Relaxed crystal structures

Hf31RuO64 (Cm), relaxed in r2SCAN:
{"group": "Cm", "cell": {"a": 14.958, "b": 13.802, "c": 10.377, "beta": 89.39}, "sites": [["Hf", "2a", 0, 0, 0], ["Hf", "2a", -0.0014, 0, 0.4997], ["Hf", "2a", 0.2468, 0, 0.4953], ["Hf", "2a", 0.2554, 0, 0.9812], ["Hf", "2a", 0.4969, 0, 0.4965], ["Hf", "2a", 0.756, 0, 0.9892], ["Hf", "2a", 0.7489, 0, 0.4982], ["Hf", "4b", 0.1236, 0.1234, 0.2342], ["Hf", "4b", 0.1218, 0.1276, 0.7406], ["Hf", "4b", 0.1264, 0.3731, 0.2425], ["Hf", "4b", 0.1195, 0.3788, 0.7376], ["Hf", "4b", 0.2469, 0.2511, 0.0045], ["Hf", "4b", 0.2467, 0.2497, 0.4991], ["Hf", "4b", 0.3689, 0.1245, 0.7348], ["Hf", "4b", 0.3733, 0.1254, 0.2361], ["Hf", "4b", 0.3752, 0.3752, 0.2379], ["Hf", "4b", 0.3724, 0.3738, 0.7374], ["Hf", "4b", 0.5011, 0.2447, 0.9906], ["Hf", "4b", 0.4983, 0.251, 0.4974], ["Ru", "2a", 0.5076, 0, 0.029], ["O", "2a", 0.1246, 0, 0.5879], ["O", "2a", 0.128, 0, 0.0848], ["O", "2a", 0.1589, 0, 0.3315], ["O", "2a", 0.1574, 0, 0.8286], ["O", "2a", 0.3725, 0, 0.5847], ["O", "2a", 0.3779, 0, 0.0825], ["O", "2a", 0.3695, 0, 0.832], ["O", "2a", 0.4107, 0, 0.3294], ["O", "2a", 0.6311, 0, 0.0838], ["O", "2a", 0.6246, 0, 0.5876], ["O", "2a", 0.6597, 0, 0.3319], ["O", "2a", 0.6665, 0, 0.8288], ["O", "2a", 0.8762, 0, 0.0917], ["O", "2a", 0.874, 0, 0.5915], ["O", "2a", 0.9073, 0, 0.3356], ["O", "2a", 0.9, 0, 0.8378], ["O", "4b", 0.0037, 0.3772, 0.1498], ["O", "4b", 0.0009, 0.1234, 0.1462], ["O", "4b", -0.0032, 0.3798, 0.6472], ["O", "4b", -0.0002, 0.1237, 0.6467], ["O", "4b", 0.0329, 0.1246, 0.4015], ["O", "4b", 0.0302, 0.1237, 0.9018], ["O", "4b", 0.0356, 0.3742, 0.4046], ["O", "4b", 0.0242, 0.391, 0.9066], ["O", "4b", 0.1238, 0.2509, 0.0946], ["O", "4b", 0.1227, 0.2519, 0.5925], ["O", "4b", 0.1402, 0.2571, 0.8429], ["O", "4b", 0.1591, 0.2476, 0.3353], ["O", "4b", 0.2523, 0.3742, 0.147], ["O", "4b", 0.2471, 0.1284, 0.6423], ["O", "4b", 0.2516, 0.1249, 0.1432], ["O", "4b", 0.2484, 0.3729, 0.6474], ["O", "4b", 0.2699, 0.1351, 0.8937], ["O", "4b", 0.2823, 0.3746, 0.4019], ["O", "4b", 0.2847, 0.1249, 0.4005], ["O", "4b", 0.2842, 0.3697, 0.9014], ["O", "4b", 0.3775, 0.2471, 0.0861], ["O", "4b", 0.3746, 0.2516, 0.5868], ["O", "4b", 0.4104, 0.2494, 0.3308], ["O", "4b", 0.4131, 0.2471, 0.8289]]}

Hf31RuO64 (P1), relaxed in r2SCAN:
{"group": "P1", "cell": {"a": 10.044, "b": 10.122, "c": 10.51, "alpha": 89.78, "beta": 89.86, "gamma": 89.65}, "sites": [["Ru", "1a", 0.0026, -0.006, -0.0059], ["Hf", "1a", 0.2547, 0.9809, 0.7243], ["Hf", "1a", 0.2559, 0.7281, 0.9437], ["Hf", "1a", 0.2579, 0.4794, 0.7249], ["Hf", "1a", 0.259, 0.7278, 0.4418], ["Hf", "1a", 0.2598, 0.4794, 0.2247], ["Hf", "1a", 0.2606, 0.2288, 0.4433], ["Hf", "1a", 0.263, 0.9797, 0.2262], ["Hf", "1a", 0.264, 0.2315, 0.9411], ["Hf", "1a", 0.4905, 0.728, 0.6935], ["Hf", "1a", 0.4919, 0.976, 0.4758], ["Hf", "1a", 0.4924, 0.727, 0.1911], ["Hf", "1a", 0.4916, 0.9779, 0.975], ["Hf", "1a", 0.4927, 0.4783, 0.4755], ["Hf", "1a", 0.4941, 0.2274, 0.6925], ["Hf", "1a", 0.4941, 0.2294, 0.192], ["Hf", "1a", 0.4953, 0.4805, 0.9734], ["Hf", "1a", 0.7582, 0.9771, 0.2239], ["Hf", "1a", 0.7587, 0.7273, 0.4413], ["Hf", "1a", 0.7593, 0.4752, 0.7261], ["Hf", "1a", 0.7597, 0.9756, 0.7233], ["Hf", "1a", 0.7596, 0.2275, 0.4439], ["Hf", "1a", 0.7592, 0.4777, 0.2248], ["Hf", "1a", 0.7617, 0.7295, 0.9387], ["Hf", "1a", 0.7633, 0.2229, 0.9416], ["Hf", "1a", 0.9901, 0.7263, 0.6905], ["Hf", "1a", 0.9914, 0.4756, 0.9756], ["Hf", "1a", 0.9904, 0.7276, 0.1894], ["Hf", "1a", 0.992, 0.4775, 0.4757], ["Hf", "1a", 0.9927, 0.9777, 0.4732], ["Hf", "1a", 0.9931, 0.2248, 0.6936], ["Hf", "1a", 0.9941, 0.2306, 0.1968], ["O", "1a", 0.0897, 0.9135, 0.1455], ["O", "1a", 0.0897, 0.9077, 0.6424], ["O", "1a", 0.0901, 0.6556, 0.0254], ["O", "1a", 0.0906, 0.4074, 0.643], ["O", "1a", 0.0912, 0.6561, 0.5233], ["O", "1a", 0.0928, 0.1668, 0.0249], ["O", "1a", 0.0914, 0.4081, 0.1436], ["O", "1a", 0.0928, 0.1567, 0.526], ["O", "1a", 0.1455, 0.9139, 0.8969], ["O", "1a", 0.1596, 0.6604, 0.7756], ["O", "1a", 0.1611, 0.9075, 0.3905], ["O", "1a", 0.1619, 0.4103, 0.8927], ["O", "1a", 0.1608, 0.408, 0.392], ["O", "1a", 0.1609, 0.6601, 0.2734], ["O", "1a", 0.1624, 0.1587, 0.2764], ["O", "1a", 0.1642, 0.1617, 0.7753], ["O", "1a", 0.3547, 0.8529, 0.5738], ["O", "1a", 0.3556, 0.6045, 0.0921], ["O", "1a", 0.3536, 0.8547, 0.0745], ["O", "1a", 0.3566, 0.6029, 0.5933], ["O", "1a", 0.357, 0.1022, 0.5937], ["O", "1a", 0.3572, 0.3528, 0.5745], ["O", "1a", 0.3574, 0.1053, 0.0931], ["O", "1a", 0.3589, 0.355, 0.0734], ["O", "1a", 0.3851, 0.8546, 0.8245], ["O", "1a", 0.3925, 0.6044, 0.8438], ["O", "1a", 0.3947, 0.6024, 0.3424], ["O", "1a", 0.3957, 0.3529, 0.3242], ["O", "1a", 0.3964, 0.3545, 0.8232], ["O", "1a", 0.3966, 0.8526, 0.3245], ["O", "1a", 0.3968, 0.1029, 0.343], ["O", "1a", 0.3978, 0.1042, 0.8428], ["O", "1a", 0.5896, 0.6582, 0.5252], ["O", "1a", 0.5903, 0.905, 0.6417], ["O", "1a", 0.591, 0.409, 0.1423], ["O", "1a", 0.5908, 0.6587, 0.0245], ["O", "1a", 0.5919, 0.1555, 0.5258], ["O", "1a", 0.5921, 0.4057, 0.6411], ["O", "1a", 0.5913, 0.906, 0.1415], ["O", "1a", 0.5951, 0.1543, 0.0271], ["O", "1a", 0.6544, 0.9053, 0.8896], ["O", "1a", 0.6558, 0.6505, 0.7765], ["O", "1a", 0.6598, 0.657, 0.275], ["O", "1a", 0.6601, 0.908, 0.3904], ["O", "1a", 0.6608, 0.4071, 0.3921], ["O", "1a", 0.6617, 0.4033, 0.8926], ["O", "1a", 0.6633, 0.1586, 0.2743], ["O", "1a", 0.6642, 0.1582, 0.7758], ["O", "1a", 0.8544, 0.6017, 0.592], ["O", "1a", 0.8551, 0.6027, 0.0919], ["O", "1a", 0.8558, 0.3506, 0.0764], ["O", "1a", 0.8572, 0.3511, 0.5756], ["O", "1a", 0.858, 0.8528, 0.566], ["O", "1a", 0.8579, 0.1019, 0.5937], ["O", "1a", 0.8643, 0.1009, 0.0942], ["O", "1a", 0.8614, 0.8541, 0.0677], ["O", "1a", 0.8777, 0.8389, 0.808], ["O", "1a", 0.8937, 0.8527, 0.3199], ["O", "1a", 0.8953, 0.5967, 0.8423], ["O", "1a", 0.8956, 0.1031, 0.3435], ["O", "1a", 0.8955, 0.6027, 0.3415], ["O", "1a", 0.8965, 0.3472, 0.826], ["O", "1a", 0.8959, 0.3532, 0.3263], ["O", "1a", 0.8999, 0.092, 0.8467]]}
